Relaxed crystal structures

CuGeAsSe (R3m), relaxed in r2SCANh:
{"group": "R3m", "cell": {"a": 3.936, "c": 19.314}, "sites": [["Cu", "3a", 0, 0, 0], ["Ge", "3a", 0, 0, 0.4904], ["As", "3a", 0, 0, 0.8775], ["Se", "3a", 0, 0, 0.3691]]}

CuGeAsSe (Pca21), relaxed in r2SCANh:
{"group": "Pca2_1", "cell": {"a": 6.787, "b": 7.867, "c": 6.484}, "sites": [["Cu", "4a", 0.0935, 0.6277, 0], ["Ge", "4a", 0.0796, 0.1216, -0.0265], ["As", "4a", 0.0778, 0.1406, 0.3555], ["Se", "4a", 0.0737, 0.6237, 0.3698]]}
